Relaxed structures from a DFT study of a neutral B atom on Ge's site in Cl-covered Ge(001)-2×1

They can include metastable forms and reference structures, such as a clean host or a free molecule. Learned potentials proposed many of the starting structures, and made any amorphous part.

A slab (BCl8Ge111H16), relaxed in r2SCAN+rVV10 with the first 32 atoms held:
136
Lattice="11.3144 0 0 0 11.3144 0 0 0 35" pbc="T T F"
H 3.415 0.586 6
H 9.072 0.586 6
H 5.071 2.242 6
H 10.728 2.242 6
H 0.586 3.415 6
H 6.244 3.415 6
H 2.242 5.071 6
H 7.899 5.071 6
H 3.415 6.244 6
H 9.072 6.244 6
H 5.071 7.899 6
H 10.728 7.899 6
H 0.586 9.072 6
H 6.244 9.072 6
H 2.242 10.728 6
H 7.899 10.728 6
Ge 4.243 1.414 7
Ge 9.9 1.414 7
Ge 1.414 4.243 7
Ge 7.072 4.243 7
Ge 4.243 7.072 7
Ge 9.9 7.072 7
Ge 1.414 9.9 7
Ge 7.072 9.9 7
Ge 0 0 8.414
Ge 5.657 0 8.414
Ge 2.829 2.829 8.414
Ge 8.486 2.829 8.414
Ge 0 5.657 8.414
Ge 5.657 5.657 8.414
Ge 2.829 8.486 8.414
Ge 8.486 8.486 8.414
Ge 1.414 1.414 9.817
Ge 7.071 1.414 9.825
Ge 4.243 4.243 9.824
Ge 9.9 4.243 9.817
Ge 1.414 7.072 9.825
Ge 7.072 7.072 9.817
Ge 4.243 9.9 9.817
Ge 9.9 9.9 9.824
Ge 2.828 0 11.228
Ge 8.486 0 11.241
Ge 0 2.828 11.228
Ge 5.657 2.829 11.241
Ge 2.829 5.657 11.241
Ge 8.486 5.657 11.228
Ge 0 8.486 11.241
Ge 5.657 8.486 11.228
Ge 4.237 1.409 12.645
Ge 9.905 1.419 12.646
Ge 1.409 4.237 12.645
Ge 7.076 4.25 12.645
Ge 4.25 7.076 12.645
Ge 9.894 7.066 12.645
Ge 1.419 9.905 12.646
Ge 7.066 9.894 12.645
Ge 0.007 0.007 14.065
Ge 2.821 2.821 14.065
Ge 8.493 2.838 14.062
Ge 11.307 5.65 14.063
Ge 5.666 5.666 14.067
Ge 2.837 8.493 14.062
Ge 8.476 8.477 14.064
Ge 5.65 11.307 14.063
Ge 7.07 1.416 15.449
Ge 1.416 7.071 15.449
Ge 9.898 9.898 15.45
Ge 1.414 1.414 15.499
Ge 4.243 4.243 15.452
Ge 9.9 4.244 15.495
Ge 7.073 7.073 15.504
Ge 4.243 9.9 15.495
Ge 8.485 0.002 16.859
Ge 5.657 2.828 16.864
Ge 11.312 2.831 16.928
Ge 2.828 5.657 16.864
Ge 8.49 5.655 16.933
Ge 0.002 8.485 16.859
Ge 5.655 8.49 16.933
Ge 2.83 11.312 16.928
Ge 4.266 1.437 18.306
Ge 9.875 1.389 18.302
Ge 7.048 4.215 18.307
Ge 1.437 4.266 18.306
Ge 4.215 7.048 18.307
Ge 9.936 7.093 18.306
Ge 1.389 9.875 18.302
Ge 7.093 9.936 18.306
Ge 5.689 0.043 19.744
Ge 8.45 2.785 19.733
Ge 2.858 2.858 19.731
Ge 5.623 5.623 19.728
Ge 0.043 5.689 19.744
Ge 2.785 8.45 19.733
Ge 8.525 8.525 19.714
Ge 11.284 11.284 19.727
Ge 1.412 1.412 21.049
Ge 9.897 4.237 21.034
Ge 7.081 7.081 21.014
Ge 4.237 9.897 21.034
Ge 4.238 4.238 21.228
Ge 9.903 9.903 21.224
Ge 7.065 1.426 21.261
Ge 1.425 7.065 21.261
Ge 11.31 2.832 22.434
Ge 8.479 5.655 22.401
Ge 5.654 8.479 22.401
Ge 2.832 11.31 22.434
Ge 5.68 2.887 22.73
Ge 2.887 5.68 22.73
Ge 11.294 8.483 22.709
Ge 8.483 11.294 22.709
Ge 4.193 1.352 23.97
Ge 9.933 1.511 23.989
Ge 1.352 4.193 23.97
Ge 7.02 4.531 24.022
Ge 4.531 7.02 24.022
Ge 9.763 7.022 23.977
Ge 7.022 9.763 23.977
Ge 1.511 9.933 23.989
B 6.144 6.144 25.129
Ge 0.518 0.518 25.23
Ge 2.301 2.301 25.233
Ge 8.911 3.422 25.205
Ge 10.757 5.142 25.21
Ge 7.695 7.695 25.191
Ge 3.422 8.911 25.206
Ge 5.142 10.757 25.21
Cl 5.654 5.654 26.789
Cl 8.474 2.855 27.235
Cl 11.309 5.669 27.22
Cl 8.21 8.21 27.222
Cl 2.856 8.474 27.235
Cl 5.669 11.309 27.22
Cl 11.303 11.303 27.244
Cl 2.816 2.816 27.253

A slab (BCl8Ge111H16), relaxed in r2SCAN+rVV10 with the first 32 atoms held:
136
Lattice="11.3144 0 0 0 11.3144 0 0 0 35" pbc="T T F"
H 3.415 0.586 6
H 9.072 0.586 6
H 5.071 2.242 6
H 10.728 2.242 6
H 0.586 3.415 6
H 6.244 3.415 6
H 2.242 5.071 6
H 7.899 5.071 6
H 3.415 6.244 6
H 9.072 6.244 6
H 5.071 7.899 6
H 10.728 7.899 6
H 0.586 9.072 6
H 6.244 9.072 6
H 2.242 10.728 6
H 7.899 10.728 6
Ge 4.243 1.414 7
Ge 9.9 1.414 7
Ge 1.414 4.243 7
Ge 7.072 4.243 7
Ge 4.243 7.072 7
Ge 9.9 7.072 7
Ge 1.414 9.9 7
Ge 7.072 9.9 7
Ge 0 0 8.414
Ge 5.657 0 8.414
Ge 2.829 2.829 8.414
Ge 8.486 2.829 8.414
Ge 0 5.657 8.414
Ge 5.657 5.657 8.414
Ge 2.829 8.486 8.414
Ge 8.486 8.486 8.414
Ge 1.415 1.414 9.817
Ge 7.072 1.415 9.824
Ge 4.244 4.243 9.824
Ge 9.899 4.243 9.817
Ge 1.414 7.072 9.823
Ge 7.072 7.071 9.817
Ge 4.243 9.9 9.817
Ge 9.901 9.9 9.823
Ge 2.829 0 11.23
Ge 8.486 -0.001 11.24
Ge 0 2.828 11.228
Ge 5.659 2.83 11.243
Ge 2.828 5.657 11.24
Ge 8.484 5.656 11.23
Ge 0 8.486 11.241
Ge 5.657 8.486 11.228
Ge 4.24 1.411 12.646
Ge 9.906 1.419 12.644
Ge 1.409 4.237 12.644
Ge 4.248 7.076 12.644
Ge 9.895 7.066 12.644
Ge 1.42 9.905 12.647
Ge 7.067 9.895 12.643
Ge 7.077 4.248 12.653
Ge 0.007 0.009 14.065
Ge 2.823 2.824 14.064
Ge 8.497 2.832 14.069
Ge 11.306 5.648 14.062
Ge 5.661 5.668 14.069
Ge 2.838 8.492 14.065
Ge 8.478 8.477 14.062
Ge 5.653 11.307 14.063
Ge 1.414 7.068 15.448
Ge 9.898 9.9 15.449
Ge 1.416 1.416 15.494
Ge 7.074 1.41 15.457
Ge 4.239 4.245 15.457
Ge 9.905 4.24 15.499
Ge 7.07 7.076 15.499
Ge 4.246 9.901 15.494
Ge 2.831 0.002 16.924
Ge 0.011 2.831 16.935
Ge 5.659 2.829 16.864
Ge 8.479 5.649 16.923
Ge 2.821 5.659 16.874
Ge 5.66 8.496 16.935
Ge 11.313 8.484 16.857
Ge 8.488 11.307 16.873
Ge 4.268 1.439 18.303
Ge 9.884 1.389 18.301
Ge 7.045 4.216 18.312
Ge 1.444 4.264 18.33
Ge 4.219 7.055 18.301
Ge 9.919 7.09 18.288
Ge 1.391 9.876 18.293
Ge 7.093 9.929 18.33
Ge 8.456 2.783 19.731
Ge 5.612 5.626 19.731
Ge 0.008 5.689 19.733
Ge 2.795 8.463 19.726
Ge 8.518 8.493 19.733
Ge 11.292 11.28 19.726
Ge 5.691 0.06 19.753
Ge 2.889 2.862 19.753
Ge 1.431 1.409 21.04
Ge 9.868 4.25 21.048
Ge 7.079 7.039 21.048
Ge 4.238 9.916 21.04
Ge 1.405 7.073 21.207
Ge 9.902 9.89 21.207
Ge 7.056 1.456 21.271
Ge 4.286 4.227 21.271
Ge 11.304 2.818 22.403
Ge 5.647 8.475 22.403
Ge 2.876 0.047 22.46
Ge 8.37 5.541 22.496
Ge 2.804 5.652 22.669
Ge 11.313 8.484 22.673
Ge 8.48 11.289 22.669
Ge 5.855 3.026 22.821
B 7.189 4.36 23.818
Ge 9.898 1.523 23.939
Ge 9.81 6.98 23.923
Ge 4.352 7.069 23.94
Ge 4.266 1.437 23.991
Ge 1.305 4.176 23.97
Ge 7.005 9.791 23.97
Ge 1.492 9.978 23.975
Ge 8.717 3.448 24.968
Ge 6.278 5.888 24.968
Ge 0.481 0.557 25.213
Ge 2.306 2.309 25.225
Ge 10.664 5.069 25.182
Ge 7.898 7.835 25.181
Ge 3.385 8.966 25.212
Ge 5.138 10.791 25.225
Cl 8.169 2.797 26.953
Cl 5.629 5.342 26.954
Cl 11.281 0.021 27.229
Cl 11.146 5.511 27.231
Cl 8.341 8.317 27.23
Cl 2.844 8.449 27.227
Cl 2.752 2.812 27.265
Cl 5.641 11.237 27.265

A slab (BCl8Ge111H16), relaxed in r2SCAN+rVV10 with the first 32 atoms held:
136
Lattice="11.3144 0 0 0 11.3144 0 0 0 35" pbc="T T F"
H 3.415 0.586 6
H 9.072 0.586 6
H 5.071 2.242 6
H 10.728 2.242 6
H 0.586 3.415 6
H 6.244 3.415 6
H 2.242 5.071 6
H 7.899 5.071 6
H 3.415 6.244 6
H 9.072 6.244 6
H 5.071 7.899 6
H 10.728 7.899 6
H 0.586 9.072 6
H 6.244 9.072 6
H 2.242 10.728 6
H 7.899 10.728 6
Ge 4.243 1.414 7
Ge 9.9 1.414 7
Ge 1.414 4.243 7
Ge 7.072 4.243 7
Ge 4.243 7.072 7
Ge 9.9 7.072 7
Ge 1.414 9.9 7
Ge 7.072 9.9 7
Ge 0 0 8.414
Ge 5.657 0 8.414
Ge 2.829 2.829 8.414
Ge 8.486 2.829 8.414
Ge 0 5.657 8.414
Ge 5.657 5.657 8.414
Ge 2.829 8.486 8.414
Ge 8.486 8.486 8.414
Ge 1.414 1.414 9.816
Ge 7.07 1.416 9.825
Ge 4.244 4.242 9.825
Ge 9.9 4.243 9.816
Ge 1.414 7.072 9.824
Ge 7.072 7.071 9.816
Ge 4.243 9.9 9.816
Ge 9.9 9.9 9.824
Ge 2.828 0 11.228
Ge 8.485 0 11.24
Ge 0 2.829 11.227
Ge 5.657 2.829 11.249
Ge 2.829 5.657 11.24
Ge 8.486 5.657 11.229
Ge 0 8.486 11.244
Ge 5.657 8.486 11.227
Ge 9.905 1.421 12.643
Ge 1.409 4.237 12.643
Ge 4.249 7.077 12.643
Ge 9.894 7.065 12.647
Ge 1.42 9.906 12.647
Ge 7.065 9.895 12.643
Ge 4.234 1.406 12.651
Ge 7.08 4.252 12.651
Ge 0.006 0.011 14.063
Ge 2.816 2.821 14.068
Ge 8.498 2.836 14.068
Ge 11.308 5.646 14.064
Ge 5.665 5.67 14.068
Ge 2.839 8.492 14.063
Ge 8.475 8.479 14.064
Ge 5.649 11.302 14.068
Ge 7.069 1.416 15.448
Ge 4.245 4.241 15.448
Ge 1.418 7.068 15.446
Ge 9.896 9.904 15.446
Ge 1.405 1.417 15.504
Ge 9.909 4.24 15.504
Ge 7.068 7.08 15.504
Ge 4.246 9.891 15.504
Ge 0 8.486 16.848
Ge 2.832 0.004 16.923
Ge 8.483 0.003 16.86
Ge 5.657 2.829 16.864
Ge 2.831 5.654 16.86
Ge 8.482 5.654 16.923
Ge 0 2.829 16.958
Ge 5.657 8.486 16.958
Ge 4.266 1.438 18.304
Ge 9.846 1.396 18.322
Ge 7.048 4.22 18.304
Ge 1.468 4.262 18.322
Ge 4.224 7.017 18.322
Ge 9.924 7.096 18.284
Ge 1.39 9.876 18.284
Ge 7.09 9.954 18.322
Ge 0.033 5.691 19.708
Ge 2.795 8.453 19.708
Ge 8.519 8.519 19.708
Ge 11.281 11.281 19.708
Ge 5.706 0.087 19.766
Ge 8.399 2.78 19.766
Ge 2.915 2.878 19.766
Ge 5.608 5.571 19.766
Ge 1.423 1.415 21
Ge 9.891 4.243 21
Ge 7.071 7.063 21
Ge 4.243 9.909 21
Ge 1.429 7.057 21.201
Ge 9.885 9.915 21.201
Ge 6.912 1.574 21.365
Ge 4.402 4.083 21.365
Ge 2.878 0.05 22.396
Ge 0 2.829 22.386
Ge 8.436 5.608 22.396
Ge 5.657 8.486 22.386
Ge 8.452 0.034 22.642
B 5.657 2.829 22.613
Ge 2.862 5.624 22.642
Ge 0 8.486 22.657
Ge 4.358 1.529 23.745
Ge 6.957 4.128 23.745
Ge 9.98 1.468 23.936
Ge 1.335 4.19 23.936
Ge 9.808 6.979 23.925
Ge 4.296 7.151 23.936
Ge 7.018 9.821 23.936
Ge 1.506 9.992 23.925
Ge 2.427 2.33 25.1
Ge 8.887 3.327 25.1
Ge 6.156 6.059 25.1
Ge 5.159 10.913 25.1
Ge 0.599 0.575 25.175
Ge 10.715 5.082 25.175
Ge 7.911 7.887 25.175
Ge 3.404 9.085 25.176
Cl 5.673 0.106 27.128
Cl 2.934 2.845 27.128
Cl 8.38 2.813 27.128
Cl 5.641 5.552 27.128
Cl 0.103 0.094 27.211
Cl 11.212 5.564 27.211
Cl 8.394 8.383 27.211
Cl 2.92 8.588 27.211

A slab (BCl8Ge111H16), relaxed in r2SCAN+rVV10 with the first 32 atoms held:
136
Lattice="11.3144 0 0 0 11.3144 0 0 0 35" pbc="T T F"
H 3.415 0.586 6
H 9.072 0.586 6
H 5.071 2.242 6
H 10.728 2.242 6
H 0.586 3.415 6
H 6.244 3.415 6
H 2.242 5.071 6
H 7.899 5.071 6
H 3.415 6.244 6
H 9.072 6.244 6
H 5.071 7.899 6
H 10.728 7.899 6
H 0.586 9.072 6
H 6.244 9.072 6
H 2.242 10.728 6
H 7.899 10.728 6
Ge 4.243 1.414 7
Ge 9.9 1.414 7
Ge 1.414 4.243 7
Ge 7.072 4.243 7
Ge 4.243 7.072 7
Ge 9.9 7.072 7
Ge 1.414 9.9 7
Ge 7.072 9.9 7
Ge 0 0 8.414
Ge 5.657 0 8.414
Ge 2.829 2.829 8.414
Ge 8.486 2.829 8.414
Ge 0 5.657 8.414
Ge 5.657 5.657 8.414
Ge 2.829 8.486 8.414
Ge 8.486 8.486 8.414
Ge 1.415 1.414 9.818
Ge 7.071 1.414 9.823
Ge 4.243 4.243 9.823
Ge 9.898 4.245 9.819
Ge 1.414 7.072 9.823
Ge 7.073 7.07 9.819
Ge 4.243 9.9 9.818
Ge 9.9 9.9 9.823
Ge 2.829 0 11.233
Ge 8.486 0 11.239
Ge -0.001 2.83 11.228
Ge 5.657 2.828 11.24
Ge 2.829 5.657 11.239
Ge 8.486 5.657 11.238
Ge 0 8.486 11.24
Ge 5.658 8.485 11.228
Ge 4.239 1.411 12.647
Ge 9.904 1.42 12.642
Ge 1.409 4.24 12.642
Ge 4.248 7.075 12.642
Ge 1.418 9.904 12.647
Ge 7.068 9.895 12.642
Ge 7.072 4.244 12.651
Ge 9.899 7.071 12.651
Ge 0.003 0.009 14.063
Ge 2.82 2.825 14.064
Ge 8.491 2.829 14.068
Ge -0.001 5.652 14.068
Ge 5.658 5.663 14.068
Ge 2.837 8.489 14.063
Ge 8.48 8.485 14.068
Ge 5.654 11.306 14.063
Ge 1.412 1.417 15.489
Ge 7.074 1.403 15.462
Ge 4.232 4.246 15.462
Ge 9.898 4.245 15.489
Ge 1.425 7.069 15.462
Ge 7.074 7.069 15.489
Ge 4.245 9.898 15.489
Ge 9.897 9.911 15.462
Ge 2.829 0 16.913
Ge 8.486 0 16.9
Ge 5.656 2.827 16.859
Ge 11.311 2.832 16.92
Ge 2.829 5.657 16.9
Ge 8.486 5.657 16.924
Ge 0.001 8.487 16.859
Ge 5.661 8.482 16.92
Ge 4.262 1.433 18.292
Ge 9.874 1.425 18.323
Ge 7.045 4.217 18.296
Ge 1.404 4.269 18.323
Ge 4.254 7.046 18.323
Ge 9.926 7.098 18.296
Ge 1.395 9.881 18.292
Ge 7.097 9.889 18.323
Ge 5.685 0.024 19.713
Ge 2.852 2.857 19.713
Ge 2.805 8.458 19.713
Ge 11.286 11.291 19.713
Ge 8.47 2.856 19.759
Ge 5.684 5.641 19.759
Ge 11.287 5.673 19.759
Ge 8.502 8.459 19.759
Ge 1.394 1.435 21.036
Ge 4.263 9.879 21.036
Ge 7.068 1.423 21.185
Ge 4.252 4.239 21.185
Ge 9.723 4.42 21.17
Ge 7.249 6.894 21.17
Ge 1.405 7.075 21.185
Ge 9.904 9.891 21.185
Ge 2.829 0 22.423
Ge 11.255 2.888 22.373
B 8.486 5.657 22.366
Ge 5.717 8.426 22.373
Ge 8.486 0 22.642
Ge 2.829 5.657 22.642
Ge 5.708 2.879 22.654
Ge 11.264 8.435 22.654
Ge 7.303 4.474 23.689
Ge 9.669 6.84 23.689
Ge 9.96 1.491 23.926
Ge 1.337 4.183 23.927
Ge 4.32 7.131 23.927
Ge 7.012 9.823 23.926
Ge 4.208 1.379 23.952
Ge 1.449 9.935 23.953
Ge 8.985 3.388 25.123
Ge 10.755 5.158 25.124
Ge 6.217 6.157 25.123
Ge 7.987 7.926 25.123
Ge 0.516 0.527 25.191
Ge 2.301 2.312 25.191
Ge 3.356 9.002 25.191
Ge 5.141 10.787 25.191
Cl 8.326 2.86 27.099
Cl 5.689 5.499 27.1
Cl 11.282 5.816 27.1
Cl 8.645 8.454 27.099
Cl 11.305 0.051 27.221
Cl 2.779 2.838 27.22
Cl 2.879 8.477 27.221
Cl 5.666 11.264 27.221

A slab (BCl8Ge111H16), relaxed in r2SCAN+rVV10 with the first 32 atoms held:
136
Lattice="11.3144 0 0 0 11.3144 0 0 0 35" pbc="T T F"
H 3.415 0.586 6
H 9.072 0.586 6
H 5.071 2.242 6
H 10.728 2.242 6
H 0.586 3.415 6
H 6.244 3.415 6
H 2.242 5.071 6
H 7.899 5.071 6
H 3.415 6.244 6
H 9.072 6.244 6
H 5.071 7.899 6
H 10.728 7.899 6
H 0.586 9.072 6
H 6.244 9.072 6
H 2.242 10.728 6
H 7.899 10.728 6
Ge 4.243 1.414 7
Ge 9.9 1.414 7
Ge 1.414 4.243 7
Ge 7.072 4.243 7
Ge 4.243 7.072 7
Ge 9.9 7.072 7
Ge 1.414 9.9 7
Ge 7.072 9.9 7
Ge 0 0 8.414
Ge 5.657 0 8.414
Ge 2.829 2.829 8.414
Ge 8.486 2.829 8.414
Ge 0 5.657 8.414
Ge 5.657 5.657 8.414
Ge 2.829 8.486 8.414
Ge 8.486 8.486 8.414
Ge 1.414 1.415 9.816
Ge 7.071 1.414 9.823
Ge 4.243 4.243 9.829
Ge 9.9 4.243 9.815
Ge 1.414 7.071 9.823
Ge 7.071 7.071 9.816
Ge 4.243 9.9 9.815
Ge 9.9 9.9 9.825
Ge 2.83 0 11.227
Ge 8.485 0.001 11.243
Ge 0 2.83 11.227
Ge 5.66 2.825 11.247
Ge 2.825 5.66 11.247
Ge 8.486 5.656 11.227
Ge 0.001 8.485 11.243
Ge 5.656 8.486 11.227
Ge 4.238 1.404 12.648
Ge 9.906 1.422 12.644
Ge 1.403 4.239 12.649
Ge 7.082 4.247 12.649
Ge 4.247 7.082 12.649
Ge 9.894 7.064 12.644
Ge 1.422 9.906 12.644
Ge 7.064 9.894 12.644
Ge 0.01 0.01 14.06
Ge 2.823 2.824 14.061
Ge 8.502 2.838 14.074
Ge 11.298 5.648 14.074
Ge 5.662 5.663 14.061
Ge 2.838 8.502 14.073
Ge 8.475 8.476 14.06
Ge 5.648 11.298 14.073
Ge 7.069 1.417 15.446
Ge 1.417 7.069 15.446
Ge 9.9 9.9 15.438
Ge 1.417 1.417 15.49
Ge 4.243 4.243 15.45
Ge 9.9 4.243 15.525
Ge 7.068 7.069 15.49
Ge 4.243 9.9 15.525
Ge 8.486 -0.001 16.849
Ge -0.001 8.487 16.849
Ge 2.833 0.033 16.947
Ge 0.032 2.834 16.947
Ge 5.658 2.828 16.865
Ge 2.828 5.658 16.865
Ge 8.453 5.652 16.947
Ge 5.652 8.454 16.947
Ge 9.879 1.394 18.281
Ge 4.248 1.497 18.339
Ge 1.496 4.249 18.339
Ge 6.989 4.237 18.339
Ge 4.237 6.99 18.339
Ge 9.921 7.092 18.281
Ge 1.394 9.879 18.281
Ge 7.091 9.922 18.281
Ge 5.688 0.042 19.696
Ge 8.444 2.798 19.696
Ge 0.041 5.688 19.696
Ge 2.798 8.444 19.696
Ge 8.495 8.495 19.699
Ge 11.305 11.305 19.698
Ge 3.021 3.022 19.875
Ge 5.464 5.464 19.875
Ge 1.465 1.465 20.974
Ge 9.9 4.243 21
Ge 7.021 7.021 20.974
Ge 4.243 9.9 21
Ge 7.021 1.465 21.195
B 4.243 4.243 21.162
Ge 1.465 7.021 21.194
Ge 9.9 9.9 21.178
Ge 2.816 0.007 22.377
Ge 0.007 2.816 22.377
Ge 5.482 3.003 22.445
Ge 3.003 5.483 22.445
Ge 8.478 5.67 22.377
Ge 5.67 8.479 22.377
Ge 8.466 0.02 22.621
Ge 0.02 8.466 22.621
Ge 4.184 1.406 23.858
Ge 9.963 1.469 23.915
Ge 1.406 4.184 23.858
Ge 7.08 4.302 23.858
Ge 9.837 7.017 23.915
Ge 4.302 7.08 23.858
Ge 7.016 9.837 23.915
Ge 1.469 9.963 23.915
Ge 8.985 3.362 25.116
Ge 10.816 5.124 25.116
Ge 3.362 8.985 25.116
Ge 5.124 10.816 25.116
Ge 0.522 0.522 25.182
Ge 2.302 2.302 25.153
Ge 6.183 6.184 25.153
Ge 7.964 7.964 25.182
Cl 5.614 0.007 27.15
Cl 8.48 2.873 27.15
Cl 0.006 5.614 27.149
Cl 2.872 8.48 27.15
Cl 2.832 2.832 27.169
Cl 5.654 5.654 27.169
Cl 8.489 8.489 27.199
Cl 11.311 11.311 27.199

A slab (BCl8Ge111H16), relaxed in r2SCAN+rVV10 with the first 32 atoms held:
136
Lattice="11.3144 0 0 0 11.3144 0 0 0 35" pbc="T T F"
H 3.415 0.586 6
H 9.072 0.586 6
H 5.071 2.242 6
H 10.728 2.242 6
H 0.586 3.415 6
H 6.244 3.415 6
H 2.242 5.071 6
H 7.899 5.071 6
H 3.415 6.244 6
H 9.072 6.244 6
H 5.071 7.899 6
H 10.728 7.899 6
H 0.586 9.072 6
H 6.244 9.072 6
H 2.242 10.728 6
H 7.899 10.728 6
Ge 4.243 1.414 7
Ge 9.9 1.414 7
Ge 1.414 4.243 7
Ge 7.072 4.243 7
Ge 4.243 7.072 7
Ge 9.9 7.072 7
Ge 1.414 9.9 7
Ge 7.072 9.9 7
Ge 0 0 8.414
Ge 5.657 0 8.414
Ge 2.829 2.829 8.414
Ge 8.486 2.829 8.414
Ge 0 5.657 8.414
Ge 5.657 5.657 8.414
Ge 2.829 8.486 8.414
Ge 8.486 8.486 8.414
Ge 1.414 1.414 9.819
Ge 7.071 1.414 9.822
Ge 4.243 4.243 9.822
Ge 9.9 4.243 9.817
Ge 1.414 7.072 9.822
Ge 7.071 7.072 9.823
Ge 4.243 9.9 9.817
Ge 9.9 9.9 9.822
Ge 2.829 -0.001 11.231
Ge 8.485 -0.001 11.239
Ge -0.001 2.829 11.231
Ge 5.658 2.829 11.239
Ge 2.829 5.658 11.239
Ge 8.489 5.654 11.235
Ge -0.001 8.485 11.239
Ge 5.654 8.489 11.235
Ge 4.241 1.412 12.643
Ge 9.902 1.417 12.643
Ge 1.411 4.241 12.643
Ge 7.076 4.242 12.649
Ge 4.242 7.077 12.649
Ge 9.901 7.067 12.649
Ge 1.417 9.902 12.643
Ge 7.066 9.901 12.649
Ge 0.004 0.004 14.061
Ge 5.653 0.004 14.072
Ge 2.825 2.825 14.061
Ge 8.49 2.824 14.072
Ge 0.004 5.653 14.072
Ge 5.666 5.666 14.063
Ge 2.824 8.49 14.072
Ge 8.477 8.477 14.063
Ge 1.414 1.414 15.481
Ge 7.071 1.414 15.484
Ge 4.245 4.245 15.45
Ge 9.901 4.242 15.483
Ge 1.414 7.072 15.484
Ge 7.071 7.072 15.493
Ge 4.242 9.901 15.483
Ge 9.898 9.898 15.45
Ge 2.828 0.001 16.911
Ge 0.001 2.828 16.911
Ge 5.661 2.859 16.888
Ge 2.859 5.661 16.888
Ge 8.491 5.652 16.919
Ge 5.652 8.491 16.919
Ge 11.284 8.482 16.888
Ge 8.482 11.284 16.888
Ge 4.265 1.437 18.287
Ge 9.878 1.392 18.287
Ge 1.437 4.265 18.287
Ge 7.037 4.276 18.333
Ge 4.276 7.037 18.333
Ge 9.867 7.106 18.333
Ge 1.392 9.878 18.287
Ge 7.106 9.867 18.333
Ge 5.685 0.017 19.7
Ge 8.458 2.811 19.7
Ge 2.879 2.879 19.707
Ge 0.017 5.685 19.7
Ge 2.811 8.458 19.7
Ge 11.264 11.264 19.707
Ge 5.808 5.808 19.851
Ge 8.335 8.335 19.851
Ge 1.414 1.414 21.01
Ge 9.843 4.3 21.029
B 7.071 7.072 20.987
Ge 4.3 9.843 21.029
Ge 7.072 1.414 21.183
Ge 4.301 4.301 21.152
Ge 1.414 7.071 21.183
Ge 9.842 9.842 21.152
Ge 8.306 5.837 22.209
Ge 5.838 8.306 22.209
Ge 11.293 2.85 22.384
Ge 2.85 11.293 22.384
Ge 5.651 2.847 22.627
Ge 2.847 5.651 22.627
Ge 11.297 8.493 22.627
Ge 8.493 11.296 22.627
Ge 7.139 4.377 23.834
Ge 9.766 7.005 23.834
Ge 4.378 7.138 23.834
Ge 7.005 9.766 23.833
Ge 4.186 1.355 23.923
Ge 9.958 1.473 23.923
Ge 1.356 4.185 23.923
Ge 1.473 9.958 23.923
Ge 8.987 3.384 25.106
Ge 10.759 5.156 25.106
Ge 3.384 8.987 25.105
Ge 5.157 10.759 25.106
Ge 0.524 0.524 25.184
Ge 2.305 2.305 25.184
Ge 6.181 6.181 25.186
Ge 7.963 7.963 25.186
Cl 8.393 2.911 27.119
Cl 11.232 5.75 27.119
Cl 2.911 8.393 27.118
Cl 5.75 11.232 27.118
Cl 0.008 0.008 27.206
Cl 2.821 2.821 27.206
Cl 5.626 5.625 27.186
Cl 8.518 8.518 27.186
